Relaxed structures: P63/mmc MoSe2(0001) on R-3m MgB9N(10-11)

8 cells of MoSe2(0001) on 2 of MgB9N(10-11), with [1-100] along [1-210]; the film is strained by +3.3% and −4.5% in the plane and +0.8% along its normal. The learned potential PET-MAD placed the film on the substrate, for up to three pairs of terminations. DFT then relaxed up to 6 Å on each side of the interface, with the rest of the substrate held and the rest of the film rigid, and the same atoms of each slab alone.

The interface (144 B, 16 Mg, 32 Mo, 16 N and 64 Se atoms), relaxed in r2SCAN+rVV10:
272
Lattice="5.4759 0 0 0 13.6793 0 0 0 56" pbc="T T F"
B 0 3.509 6.765
B 2.738 10.348 6.765
B 5.473 0.468 6.913
B 1.938 5.949 6.868
B 3.539 5.95 6.868
B 2.735 7.307 6.913
B 0.801 12.79 6.868
B 4.676 12.789 6.868
N 2.739 2.497 7.013
N 0.001 9.336 7.013
Mg 2.743 0.503 7.234
Mg 0.005 7.343 7.234
B 0.905 4.779 7.438
B 4.576 4.781 7.435
B 1.838 11.621 7.435
B 3.643 11.619 7.438
B 0.001 2.02 7.546
B 1.503 3.036 7.498
B 3.973 3.034 7.502
B 2.739 8.86 7.546
B 1.235 9.874 7.502
B 4.241 9.876 7.498
B 1.454 4.06 9.023
B 4.024 4.062 9.023
B 0.001 5.128 8.962
B 1.286 10.902 9.023
B 4.191 10.9 9.023
B 2.739 11.968 8.962
B 0.882 2.346 9.088
B 4.595 2.346 9.089
B 1.857 9.186 9.089
B 3.62 9.186 9.088
Mg 2.738 6.588 9.264
Mg 0 13.428 9.264
N 2.739 4.525 9.661
N 0.001 11.364 9.661
B 0 6.608 9.754
B 2.738 13.448 9.754
B 1.866 1.265 9.922
B 3.609 1.268 9.924
B 0.871 8.107 9.924
B 4.604 8.105 9.922
B 0.001 3.638 9.959
B 2.739 10.478 9.959
B 1.867 0.094 11.22
B 3.609 0.094 11.22
B 2.738 4.572 11.162
B 0.871 6.933 11.22
B 4.604 6.933 11.22
B 0 11.412 11.162
B 2.738 1.615 11.376
B 0 8.454 11.376
N 0 3.639 11.486
N 2.738 10.479 11.486
Mg 0 1.61 11.967
Mg 2.738 8.45 11.967
B 1.283 4.141 12.128
B 4.193 4.141 12.128
B 1.853 5.843 12.061
B 3.623 5.843 12.061
B 1.455 10.981 12.128
B 4.021 10.981 12.128
B 0.885 12.683 12.061
B 4.591 12.683 12.061
B 2.738 3.097 12.188
B 0 9.937 12.188
B 1.283 5.154 13.613
B 4.193 5.154 13.613
B 2.738 6.198 13.553
B 1.455 11.994 13.613
B 4.021 11.994 13.613
B 0 13.037 13.553
B 1.853 3.452 13.68
B 3.623 3.452 13.68
B 0.885 10.291 13.68
B 4.591 10.291 13.68
Mg 2.738 0.846 13.774
Mg 0 7.685 13.774
N 0 5.656 14.256
N 2.738 12.496 14.256
B 0 0.841 14.366
B 2.738 7.68 14.366
B 0.871 2.362 14.521
B 4.604 2.362 14.521
B 1.867 9.202 14.521
B 3.609 9.202 14.521
B 2.738 4.723 14.579
B 0 11.563 14.579
B 0.871 1.19 15.834
B 4.604 1.19 15.834
B 0 5.668 15.776
B 1.867 8.029 15.834
B 3.609 8.029 15.834
B 2.738 12.508 15.776
B 0 2.711 15.99
B 2.738 9.55 15.99
N 2.738 4.735 16.099
N 0 11.575 16.099
Mg 2.738 2.706 16.581
Mg 0 9.546 16.581
B 1.853 0.1 16.675
B 3.623 0.1 16.675
B 1.455 5.237 16.742
B 4.021 5.237 16.742
B 0.885 6.939 16.675
B 4.591 6.939 16.675
B 1.283 12.077 16.742
B 4.193 12.077 16.742
B 0 4.193 16.802
B 2.738 11.033 16.802
B 2.738 0.454 18.167
B 1.455 6.25 18.227
B 4.021 6.25 18.227
B 0 7.294 18.167
B 1.283 13.09 18.227
B 4.193 13.09 18.227
B 0.885 4.548 18.294
B 4.591 4.548 18.294
B 1.853 11.387 18.294
B 3.623 11.387 18.294
Mg 0 1.942 18.388
Mg 2.738 8.781 18.388
N 2.738 6.752 18.87
N 0 13.592 18.87
B 2.738 1.937 18.979
B 0 8.776 18.979
B 1.867 3.458 19.135
B 3.609 3.458 19.135
B 0.871 10.298 19.135
B 4.604 10.298 19.135
B 0 5.819 19.193
B 2.738 12.659 19.193
B 1.873 2.282 20.442
B 3.605 2.284 20.441
B 2.74 6.766 20.4
B 5.475 13.601 20.394
B 0.868 9.127 20.46
B 4.61 9.127 20.463
B 2.74 3.806 20.598
B 0 10.649 20.611
N 0.001 5.874 20.703
N 2.736 12.708 20.706
Mg 0.005 3.801 21.006
Mg 2.738 10.652 21.057
B 0.886 1.197 21.275
B 4.59 1.199 21.272
B 1.29 6.335 21.345
B 1.854 8.041 21.315
B 3.624 8.044 21.321
B 4.021 13.179 21.35
B 2.741 5.293 21.404
B 4.191 6.334 21.351
B 5.474 12.14 21.431
B 1.45 13.178 21.35
B 1.5 0.561 22.848
B 3.973 0.561 22.839
B 5.474 1.548 22.767
B 1.818 5.642 22.926
B 3.659 5.642 22.94
B 1.241 7.37 22.866
B 4.236 7.372 22.877
B 2.736 8.367 22.867
B 0.917 12.519 22.974
B 4.548 12.522 22.973
Mg 2.737 3.044 23.114
Mg 5.47 9.906 23.148
B 0.008 3.095 23.324
N 2.737 1.054 23.396
B 0.839 4.425 23.367
B 4.645 4.43 23.392
N 0.004 7.895 23.378
B 2.734 9.953 23.407
B 1.901 11.304 23.433
B 3.562 11.306 23.441
B 5.466 0.133 23.739
B 2.73 6.848 23.765
Se 5.334 0.908 25.893
Se 2.568 2.809 25.997
Se 2.597 6.373 26.033
Se 2.589 12.965 26.043
Se 5.281 4.609 26.122
Se 5.34 11.233 26.145
Se 5.324 7.959 26.203
Se 2.598 9.595 26.235
Mo 1.707 1.044 27.623
Mo 4.447 2.773 27.62
Mo 1.708 4.533 27.674
Mo 4.439 13.01 27.702
Mo 4.418 6.255 27.803
Mo 1.714 11.337 27.808
Mo 1.689 7.922 27.865
Mo 4.442 9.611 27.886
Se 5.332 1.089 29.285
Se 2.592 2.773 29.278
Se 5.324 4.44 29.346
Se 2.562 6.152 29.445
Se 2.593 13.11 29.378
Se 5.306 7.89 29.535
Se 2.564 9.646 29.525
Se 5.32 11.39 29.463
Se 1.753 1.079 32.658
Se 4.491 2.789 32.658
Se 1.753 4.499 32.658
Se 4.491 6.209 32.658
Se 1.753 7.919 32.658
Se 4.491 9.629 32.658
Se 1.753 11.339 32.658
Se 4.491 13.049 32.658
Mo 5.374 1.08 34.324
Mo 2.636 2.79 34.324
Mo 5.374 4.5 34.324
Mo 2.636 6.209 34.324
Mo 5.374 7.919 34.324
Mo 2.636 9.629 34.324
Mo 5.374 11.339 34.324
Mo 2.636 13.049 34.324
Se 1.753 1.08 35.99
Se 4.491 2.79 35.99
Se 1.753 4.5 35.99
Se 4.491 6.21 35.99
Se 1.753 7.92 35.99
Se 4.491 9.63 35.99
Se 1.753 11.34 35.99
Se 4.491 13.05 35.99
Se 5.386 1.08 39.264
Se 2.648 2.79 39.264
Se 5.386 4.5 39.264
Se 2.648 6.21 39.264
Se 5.386 7.92 39.264
Se 2.648 9.629 39.264
Se 5.386 11.339 39.264
Se 2.648 13.049 39.264
Mo 1.765 1.079 40.929
Mo 4.503 2.789 40.929
Mo 1.765 4.499 40.929
Mo 4.503 6.209 40.929
Mo 1.765 7.919 40.929
Mo 4.503 9.629 40.929
Mo 1.765 11.339 40.929
Mo 4.503 13.049 40.929
Se 5.387 1.079 42.595
Se 2.649 2.788 42.595
Se 5.387 4.498 42.595
Se 2.649 6.208 42.595
Se 5.387 7.918 42.595
Se 2.649 9.628 42.595
Se 5.387 11.338 42.595
Se 2.649 13.048 42.595
Se 1.749 1.08 45.922
Se 4.487 2.79 45.922
Se 1.749 4.5 45.922
Se 4.487 6.21 45.922
Se 1.749 7.92 45.922
Se 4.487 9.63 45.922
Se 1.749 11.34 45.922
Se 4.487 13.05 45.922
Mo 5.367 1.082 47.578
Mo 2.629 2.792 47.578
Mo 5.367 4.501 47.578
Mo 2.629 6.211 47.578
Mo 5.367 7.921 47.578
Mo 2.629 9.631 47.578
Mo 5.367 11.341 47.578
Mo 2.629 13.051 47.578
Se 1.749 1.082 49.24
Se 4.487 2.792 49.24
Se 1.749 4.502 49.24
Se 4.487 6.212 49.24
Se 1.749 7.922 49.24
Se 4.487 9.632 49.24
Se 1.749 11.342 49.24
Se 4.487 13.052 49.24

The strained slab of P63/mmc MoSe2(0001) alone (32 Mo and 64 Se atoms), relaxed in r2SCAN+rVV10:
96
Lattice="5.4759 0 0 0 13.6793 0 0 0 38.4" pbc="T T F"
Se 5.352 1.091 7.614
Se 2.614 2.801 7.614
Se 5.352 4.511 7.614
Se 2.614 6.221 7.614
Se 5.352 7.931 7.614
Se 2.614 9.641 7.614
Se 5.352 11.35 7.614
Se 2.614 13.06 7.614
Mo 1.732 1.091 9.274
Mo 4.47 2.801 9.274
Mo 1.732 4.511 9.274
Mo 4.47 6.221 9.274
Mo 1.732 7.931 9.274
Mo 4.469 9.641 9.274
Mo 1.732 11.35 9.274
Mo 4.47 13.06 9.274
Se 5.351 1.091 10.935
Se 2.613 2.801 10.935
Se 5.351 4.511 10.935
Se 2.613 6.221 10.935
Se 5.351 7.931 10.935
Se 2.613 9.64 10.935
Se 5.351 11.35 10.935
Se 2.613 13.06 10.935
Se 1.703 1.085 14.232
Se 4.441 2.795 14.232
Se 1.703 4.505 14.232
Se 4.441 6.215 14.232
Se 1.703 7.925 14.232
Se 4.441 9.635 14.232
Se 1.703 11.345 14.232
Se 4.441 13.055 14.232
Mo 5.324 1.086 15.898
Mo 2.586 2.796 15.898
Mo 5.324 4.506 15.898
Mo 2.586 6.215 15.898
Mo 5.324 7.925 15.898
Mo 2.586 9.635 15.898
Mo 5.324 11.345 15.898
Mo 2.586 13.055 15.898
Se 1.703 1.086 17.564
Se 4.441 2.796 17.564
Se 1.703 4.506 17.564
Se 4.441 6.216 17.564
Se 1.703 7.926 17.564
Se 4.441 9.636 17.564
Se 1.703 11.346 17.564
Se 4.441 13.056 17.564
Se 5.335 1.086 20.838
Se 2.598 2.796 20.838
Se 5.335 4.506 20.838
Se 2.598 6.216 20.838
Se 5.335 7.926 20.838
Se 2.598 9.636 20.838
Se 5.335 11.345 20.838
Se 2.598 13.055 20.838
Mo 1.714 1.085 22.503
Mo 4.452 2.795 22.503
Mo 1.714 4.505 22.503
Mo 4.452 6.215 22.503
Mo 1.714 7.925 22.503
Mo 4.452 9.635 22.503
Mo 1.714 11.345 22.503
Mo 4.452 13.055 22.503
Se 5.337 1.085 24.169
Se 2.599 2.794 24.169
Se 5.337 4.504 24.169
Se 2.599 6.214 24.169
Se 5.337 7.924 24.169
Se 2.599 9.634 24.169
Se 5.337 11.344 24.169
Se 2.599 13.054 24.169
Se 1.698 1.087 27.496
Se 4.436 2.796 27.496
Se 1.698 4.506 27.496
Se 4.436 6.216 27.496
Se 1.698 7.926 27.496
Se 4.436 9.636 27.496
Se 1.698 11.346 27.496
Se 4.436 13.056 27.496
Mo 5.317 1.088 29.152
Mo 2.579 2.798 29.152
Mo 5.317 4.507 29.152
Mo 2.579 6.217 29.152
Mo 5.317 7.927 29.152
Mo 2.579 9.637 29.152
Mo 5.317 11.347 29.152
Mo 2.579 13.057 29.152
Se 1.699 1.088 30.814
Se 4.437 2.798 30.814
Se 1.699 4.508 30.814
Se 4.437 6.218 30.814
Se 1.699 7.928 30.814
Se 4.437 9.638 30.814
Se 1.699 11.348 30.814
Se 4.437 13.058 30.814

The interface (144 B, 16 Mg, 32 Mo, 16 N and 64 Se atoms), relaxed in r2SCAN+rVV10:
272
Lattice="5.4759 0 0 0 13.6793 0 0 0 56" pbc="T T F"
B 2.741 3.965 6.645
B 0.004 10.804 6.645
B 1.91 1.236 6.746
B 3.565 1.236 6.745
B 1.347 2.937 6.7
B 4.13 2.938 6.699
B 0.827 8.076 6.745
B 4.648 8.076 6.746
B 1.391 9.778 6.699
B 4.085 9.777 6.7
Mg 5.465 5.531 6.893
Mg 2.728 12.371 6.893
N 0.002 3.392 7.186
N 2.74 10.232 7.186
B 2.738 5.515 7.253
B 0 12.354 7.253
B 0.849 0.159 7.42
B 4.624 0.156 7.419
B 1.886 6.996 7.419
B 3.587 6.999 7.42
B 2.738 2.495 7.638
B 0 9.335 7.638
B 0.001 3.464 8.726
B 2.739 10.303 8.726
B 1.875 5.846 8.766
B 3.603 5.848 8.767
B 0.865 12.687 8.767
B 4.613 12.686 8.766
B 0 0.511 8.92
B 2.738 7.351 8.92
N 2.739 2.559 9.136
N 0.001 9.398 9.136
Mg 2.738 0.518 9.469
Mg 0 7.358 9.469
B 0.885 4.764 9.608
B 4.592 4.764 9.607
B 1.854 11.603 9.607
B 3.623 11.603 9.608
B 0.001 1.99 9.748
B 1.454 3.056 9.717
B 4.023 3.057 9.717
B 2.739 8.829 9.748
B 1.285 9.897 9.717
B 4.192 9.896 9.717
B 0 5.102 11.107
B 2.738 11.941 11.107
B 0.885 2.356 11.234
B 4.591 2.356 11.234
B 1.455 4.058 11.168
B 4.021 4.058 11.168
B 1.853 9.195 11.234
B 3.623 9.195 11.234
B 1.283 10.898 11.168
B 4.193 10.898 11.168
Mg 2.738 6.589 11.328
Mg 0 13.429 11.328
N 2.738 4.56 11.81
N 0 11.4 11.81
B 0 6.584 11.919
B 2.738 13.424 11.919
B 1.867 1.266 12.075
B 3.609 1.266 12.075
B 0 3.627 12.133
B 0.871 8.106 12.075
B 4.604 8.106 12.075
B 2.738 10.467 12.133
B 2.738 4.572 13.33
B 0 11.412 13.33
B 1.867 0.094 13.388
B 3.609 0.094 13.388
B 0.871 6.933 13.388
B 4.604 6.933 13.388
B 2.738 1.615 13.544
B 0 8.454 13.544
N 0 3.639 13.653
N 2.738 10.479 13.653
Mg 0 1.61 14.135
Mg 2.738 8.45 14.135
B 1.853 5.843 14.229
B 3.623 5.843 14.229
B 0.885 12.683 14.229
B 4.591 12.683 14.229
B 1.283 4.141 14.295
B 4.193 4.141 14.295
B 1.455 10.981 14.295
B 4.021 10.981 14.295
B 2.738 3.097 14.356
B 0 9.937 14.356
B 2.738 6.198 15.721
B 0 13.037 15.721
B 1.853 3.452 15.848
B 3.623 3.452 15.848
B 1.283 5.154 15.781
B 4.193 5.154 15.781
B 0.885 10.291 15.848
B 4.591 10.291 15.848
B 1.455 11.994 15.781
B 4.021 11.994 15.781
Mg 2.738 0.846 15.942
Mg 0 7.685 15.942
N 0 5.656 16.424
N 2.738 12.496 16.424
B 0 0.841 16.533
B 2.738 7.68 16.533
B 0.871 2.362 16.689
B 4.604 2.362 16.689
B 2.738 4.723 16.747
B 1.867 9.202 16.689
B 3.609 9.202 16.689
B 0 11.563 16.747
B 0 5.668 17.944
B 2.738 12.508 17.944
B 0.871 1.19 18.002
B 4.604 1.19 18.002
B 1.867 8.029 18.002
B 3.609 8.029 18.002
B 0 2.711 18.157
B 2.738 9.55 18.157
N 2.738 4.735 18.267
N 0 11.575 18.267
Mg 2.738 2.706 18.749
Mg 0 9.546 18.749
B 1.853 0.1 18.843
B 3.623 0.1 18.843
B 0.885 6.939 18.843
B 4.591 6.939 18.843
B 1.455 5.237 18.909
B 4.021 5.237 18.909
B 1.283 12.077 18.909
B 4.193 12.077 18.909
B 0 4.193 18.97
B 2.738 11.033 18.97
B 2.737 0.456 20.344
B 5.474 7.291 20.328
B 1.446 6.242 20.394
B 4.017 6.253 20.387
B 1.294 13.088 20.393
B 4.192 13.093 20.391
B 0.873 4.542 20.479
B 4.574 4.549 20.459
B 1.862 11.384 20.461
B 3.634 11.387 20.451
Mg 5.445 1.971 20.56
Mg 2.757 8.785 20.572
N 2.731 6.746 21.013
N 0.004 13.591 21.025
B 0.012 8.777 21.108
B 2.72 1.933 21.158
B 1.849 3.446 21.337
B 3.588 3.465 21.297
B 0.888 10.283 21.275
B 4.622 10.297 21.263
B 5.455 5.824 21.369
B 2.755 12.645 21.367
B 2.724 6.791 22.53
B 0.019 13.605 22.527
B 3.638 2.29 22.6
B 0.85 9.126 22.608
B 4.622 9.12 22.571
B 1.931 2.267 22.701
B 0.003 10.632 22.741
B 2.759 3.805 22.803
N 5.446 5.864 22.922
N 2.769 12.659 22.92
Mg 0.064 3.764 23.235
Mg 2.78 10.522 23.233
B 4.636 1.209 23.383
B 1.32 6.301 23.41
B 1.903 8.092 23.398
B 3.585 8.085 23.364
B 0.031 12.131 23.433
B 1.445 13.129 23.367
B 0.879 1.189 23.497
B 2.658 5.33 23.481
B 4.174 6.464 23.452
B 4.068 13.213 23.514
Se 3.767 6.152 25.636
Se 1.081 7.857 25.601
Se 1.08 11.344 25.728
Se 1.081 1.08 25.762
Se 3.821 2.767 25.808
Se 1.039 4.404 25.796
Se 3.808 9.631 25.763
Se 3.812 13.082 25.753
Mo 2.907 7.87 27.313
Mo 2.906 4.464 27.436
Mo 0.178 6.184 27.36
Mo 0.212 9.601 27.39
Mo 2.924 11.331 27.441
Mo 0.202 13.043 27.388
Mo 2.929 1.081 27.462
Mo 0.163 2.728 27.491
Se 3.794 6.21 29.021
Se 1.076 7.877 29.014
Se 3.808 9.57 29.032
Se 1.065 1.024 29.119
Se 3.784 2.779 29.142
Se 1.041 4.506 29.085
Se 1.052 11.307 29.066
Se 3.822 13.026 29.083
Se 2.961 1.066 32.312
Se 0.223 2.776 32.312
Se 2.961 4.486 32.312
Se 0.223 6.195 32.312
Se 2.961 7.905 32.312
Se 0.223 9.615 32.312
Se 2.961 11.325 32.312
Se 0.223 13.035 32.312
Mo 1.106 1.066 33.978
Mo 3.844 2.776 33.978
Mo 1.106 4.486 33.978
Mo 3.844 6.196 33.978
Mo 1.106 7.906 33.978
Mo 3.844 9.615 33.978
Mo 1.106 11.325 33.978
Mo 3.844 13.035 33.978
Se 2.96 1.066 35.644
Se 0.222 2.776 35.644
Se 2.96 4.486 35.644
Se 0.222 6.196 35.644
Se 2.96 7.906 35.644
Se 0.222 9.616 35.644
Se 2.96 11.326 35.644
Se 0.222 13.036 35.644
Se 1.117 1.066 38.919
Se 3.855 2.776 38.919
Se 1.117 4.486 38.919
Se 3.855 6.196 38.919
Se 1.117 7.906 38.919
Se 3.855 9.616 38.919
Se 1.117 11.326 38.919
Se 3.855 13.036 38.919
Mo 2.972 1.066 40.583
Mo 0.234 2.776 40.583
Mo 2.972 4.485 40.583
Mo 0.234 6.195 40.583
Mo 2.972 7.905 40.583
Mo 0.234 9.615 40.583
Mo 2.972 11.325 40.583
Mo 0.234 13.035 40.583
Se 1.119 1.065 42.249
Se 3.857 2.775 42.249
Se 1.119 4.485 42.249
Se 3.857 6.194 42.249
Se 1.119 7.904 42.249
Se 3.857 9.614 42.249
Se 1.119 11.324 42.249
Se 3.857 13.034 42.249
Se 2.956 1.067 45.576
Se 0.218 2.777 45.576
Se 2.956 4.487 45.576
Se 0.218 6.196 45.576
Se 2.956 7.906 45.576
Se 0.218 9.616 45.576
Se 2.956 11.326 45.576
Se 0.218 13.036 45.576
Mo 1.099 1.068 47.232
Mo 3.837 2.778 47.232
Mo 1.099 4.488 47.232
Mo 3.837 6.198 47.232
Mo 1.099 7.907 47.232
Mo 3.837 9.617 47.232
Mo 1.099 11.327 47.232
Mo 3.837 13.037 47.232
Se 2.956 1.069 48.894
Se 0.218 2.778 48.894
Se 2.956 4.488 48.894
Se 0.218 6.198 48.894
Se 2.956 7.908 48.894
Se 0.218 9.618 48.894
Se 2.956 11.328 48.894
Se 0.218 13.038 48.894
